Relaxed surfaces of CaCu3 (R-3m)

Miller indices refer to the conventional cell with roughly a = 5.2 Å, c = 25.3 Å. A slab's termination, or an adsorbate's site, needn't be the most stable one. Unless it was free, the lattice is the bulk crystal's, which may come from another functional.

A (0001) slab (12 Ca and 36 Cu atoms), relaxed in r2SCAN:
48
Lattice="5.1393 0 0 0 8.9015 0 0 0 31.608" pbc="T T F"
Cu 0 0.001 7.815
Ca 2.57 1.542 7.934
Ca 0 5.901 8.018
Cu 0 1.535 9.657
Cu 1.292 3.732 9.697
Cu 3.848 3.732 9.697
Cu 2.57 5.91 9.709
Cu 1.304 8.133 9.676
Cu 3.836 8.133 9.676
Ca 2.57 1.482 11.565
Ca 0 5.938 11.605
Cu 0 0.014 11.677
Cu 0 2.964 11.655
Cu 2.57 4.445 11.708
Cu 2.57 7.419 11.658
Cu 0 1.491 13.666
Cu 1.272 3.703 13.675
Cu 3.867 3.703 13.675
Cu 2.57 5.949 13.674
Cu 1.29 8.158 13.664
Cu 3.849 8.158 13.664
Ca 2.57 1.476 15.13
Ca 0 5.943 15.165
Cu 0 2.96 15.805
Cu 2.57 7.425 15.803
Ca 2.57 4.442 16.443
Ca 0 0.007 16.478
Cu 1.279 2.227 17.944
Cu 3.86 2.227 17.944
Cu 0 4.437 17.934
Cu 1.297 6.682 17.933
Cu 3.842 6.682 17.933
Cu 2.57 8.894 17.942
Cu 2.57 1.469 19.931
Cu 0 2.966 19.95
Cu 0 5.941 19.9
Ca 0 0.001 20.043
Ca 2.57 4.447 20.003
Cu 2.57 7.421 19.953
Cu 1.266 2.252 21.932
Cu 3.873 2.252 21.932
Cu 0 4.475 21.899
Cu 1.278 6.653 21.911
Cu 3.861 6.653 21.911
Cu 2.57 8.85 21.951
Ca 2.57 4.484 23.59
Ca 0 8.843 23.674
Cu 2.57 1.482 23.793

A (0001) slab (6 Ca and 18 Cu atoms), relaxed in r2SCAN with the first 9 atoms held:
24
Lattice="5.1393 0 0 -2.5696 4.4508 0 0 0 30.9704" pbc="T T F"
Cu 0 1.497 13.663
Cu -1.273 3.702 13.663
Cu 1.273 3.702 13.663
Ca 2.57 1.484 15.166
Cu 0 2.967 15.804
Ca 0 0 16.442
Cu -1.273 2.232 17.945
Cu 1.273 2.232 17.945
Cu 0 4.437 17.945
Cu 0 0 7.825
Ca 2.57 1.484 7.842
Cu 0 1.503 9.688
Cu -1.268 3.699 9.688
Cu 1.268 3.699 9.688
Ca 2.57 1.484 11.572
Cu 0 0 11.698
Cu 0 2.967 11.655
Cu 2.57 1.484 19.927
Ca 0 0 20
Cu 0 2.967 19.958
Cu 2.57 0.003 21.926
Cu 1.288 2.224 21.926
Cu 3.852 2.224 21.926
Ca 0 0 23.537

A (10-11) slab (18 Ca and 54 Cu atoms), relaxed in r2SCAN:
72
Lattice="8.8088 0 0 2.9984 9.8315 0 0 0 28.1637" pbc="T T F"
Ca 5.158 1.103 7.806
Ca 3.02 9.826 7.75
Ca 6.939 5.952 7.865
Cu 7.621 2.894 8.109
Cu 9.194 8.099 8.112
Cu 1.05 2.473 9.081
Cu 2.486 7.197 9.081
Cu 2.581 0.55 9.429
Cu 3.396 3 9.448
Cu 4.161 5.449 9.409
Cu 4.847 7.928 9.4
Cu 5.849 3.595 9.609
Cu 7.302 8.51 9.602
Cu 8.339 4.207 10.038
Cu 9.061 6.61 10.032
Cu 7.654 1.656 10.112
Cu 9.92 9.107 10.105
Cu 1.905 4.806 10.222
Cu 3.48 9.676 10.579
Ca 4.831 1.213 11.19
Ca 6.298 6.138 11.19
Cu 4.094 4.126 11.534
Cu 5.659 9.022 11.561
Ca 1.518 2.273 11.903
Ca 2.984 7.097 11.882
Cu 9.205 5.254 12.232
Cu 7.65 0.352 12.315
Ca 6.981 3.256 12.501
Ca 8.483 8.147 12.491
Cu 4.024 9.507 13.343
Cu 2.54 4.608 13.411
Cu 3.4 0.322 13.713
Cu 4.147 2.754 13.707
Cu 4.912 5.238 13.723
Cu 5.647 7.658 13.729
Cu 5.904 0.886 14.082
Cu 7.403 5.802 14.082
Cu 9.159 3.946 14.435
Cu 9.893 6.366 14.44
Cu 8.408 1.45 14.45
Cu 10.658 8.85 14.457
Cu 1.973 2.096 14.82
Cu 3.457 6.996 14.753
Ca 6.323 3.456 15.673
Ca 7.824 8.347 15.662
Cu 4.157 1.42 15.848
Cu 5.601 6.349 15.931
Ca 3.013 4.506 16.282
Ca 4.479 9.33 16.261
Cu 9.146 2.582 16.602
Cu 10.712 7.478 16.629
Ca 6.977 0.559 16.973
Ca 8.508 5.466 16.974
Cu 2.517 1.927 17.584
Cu 4.092 6.798 17.941
Cu 4.154 0.116 18.052
Cu 4.885 2.496 18.059
Cu 5.744 4.993 18.131
Cu 6.467 7.396 18.126
Cu 7.503 3.093 18.561
Cu 8.957 8.008 18.554
Cu 0.417 1.222 18.735
Cu 11.41 8.604 18.716
Cu 1.149 3.675 18.764
Cu 10.645 6.154 18.755
Cu 3.511 4.407 19.083
Cu 4.946 9.131 19.082
Cu 5.612 3.504 20.051
Cu 7.184 8.71 20.055
Ca 7.867 5.652 20.299
Ca 6.65 0.669 20.357
Ca 2.977 1.777 20.413

A (01-12) slab (9 Ca and 27 Cu atoms), relaxed in r2SCAN:
36
Lattice="5.1393 0 0 0 8.8088 0 0 0 26.2277" pbc="T T F"
Ca 0 5.395 7.317
Cu 1.286 2.569 7.69
Cu 3.854 2.569 7.69
Cu 2.57 0.4 7.775
Cu 2.57 6.867 8.372
Cu 2.57 4.443 8.827
Ca 0 8.777 8.915
Cu 2.57 1.906 9.69
Ca 0 3.373 10.071
Cu 1.244 6.144 10.285
Cu 3.896 6.144 10.285
Cu 2.57 8.324 10.366
Cu 1.268 1.14 11.717
Cu 3.871 1.14 11.717
Cu 0 7.77 11.695
Ca 2.57 4.017 11.92
Cu 0 5.419 12.459
Cu 0 2.905 13.114
Ca 2.57 7.31 13.114
Cu 0 0.392 13.769
Ca 2.57 1.793 14.307
Cu 1.268 4.671 14.511
Cu 3.871 4.671 14.511
Cu 0 6.849 14.532
Cu 2.57 6.295 15.862
Cu 1.244 8.475 15.943
Cu 3.896 8.475 15.943
Ca 0 2.437 16.157
Cu 2.57 3.905 16.538
Ca 0 5.842 17.313
Cu 2.57 1.368 17.4
Cu 2.57 7.752 17.855
Cu 1.286 3.242 18.538
Cu 3.854 3.242 18.538
Cu 2.57 5.41 18.453
Ca 0 0.415 18.911

A (02-21) slab (15 Ca and 45 Cu atoms), relaxed in r2SCAN with the first 19 atoms held:
60
Lattice="5.1393 0 0 -2.5696 16.6543 0 0 0 25.7303" pbc="T T F"
Cu 0 1.603 11
Cu -1.297 9.928 11.02
Cu 1.297 9.928 11.02
Ca 2.57 3.099 11.147
Cu 2.57 7.832 11.571
Cu 2.57 11.995 11.943
Cu 2.57 16.159 12.315
Ca 0 4.237 12.739
Cu 2.57 5.733 12.886
Cu -1.297 14.062 12.866
Cu 1.297 14.062 12.866
Ca 0 7.732 13.051
Cu 1.297 1.402 13.237
Cu 3.843 1.402 13.237
Cu 2.57 9.731 13.216
Ca 0 11.228 13.364
Cu 0 15.96 13.787
Cu 2.57 3.47 14.16
Cu 2.57 7.633 14.532
Cu 0 12.475 7.777
Ca 2.57 4.355 7.947
Cu 0 16.536 8.151
Cu -1.262 14.459 8.536
Cu 1.262 14.459 8.536
Cu 0 6.056 8.636
Ca 2.57 11.681 8.578
Ca 2.57 8.018 8.671
Cu 1.288 1.796 8.907
Cu 3.852 1.796 8.907
Cu 0 10.204 8.928
Cu 2.57 16.379 9.228
Cu 0 3.835 9.653
Cu 0 8.015 10.138
Ca 0 12.721 10.525
Cu 1.325 5.885 10.631
Cu 3.814 5.885 10.631
Cu 2.57 14.269 10.674
Ca 0 16.246 10.867
Ca 2.57 12.305 14.995
Cu 0 13.841 15.038
Cu 1.346 5.506 15.114
Cu 3.794 5.506 15.114
Ca 2.57 15.866 15.216
Cu 2.57 1.231 15.418
Cu -1.327 9.569 15.476
Cu 1.327 9.569 15.476
Ca 0 2.787 15.664
Cu 0 7.465 15.901
Cu 0 11.588 16.456
Cu 0 15.666 16.783
Cu 0 5.374 17.139
Cu -1.278 13.62 17.173
Cu 1.278 13.62 17.173
Ca 2.57 7.374 17.43
Cu 1.263 0.899 17.489
Cu 3.877 0.899 17.489
Cu 0 9.371 17.47
Ca 2.57 3.663 17.769
Cu 2.57 15.519 17.933
Ca 2.57 11.07 18.178
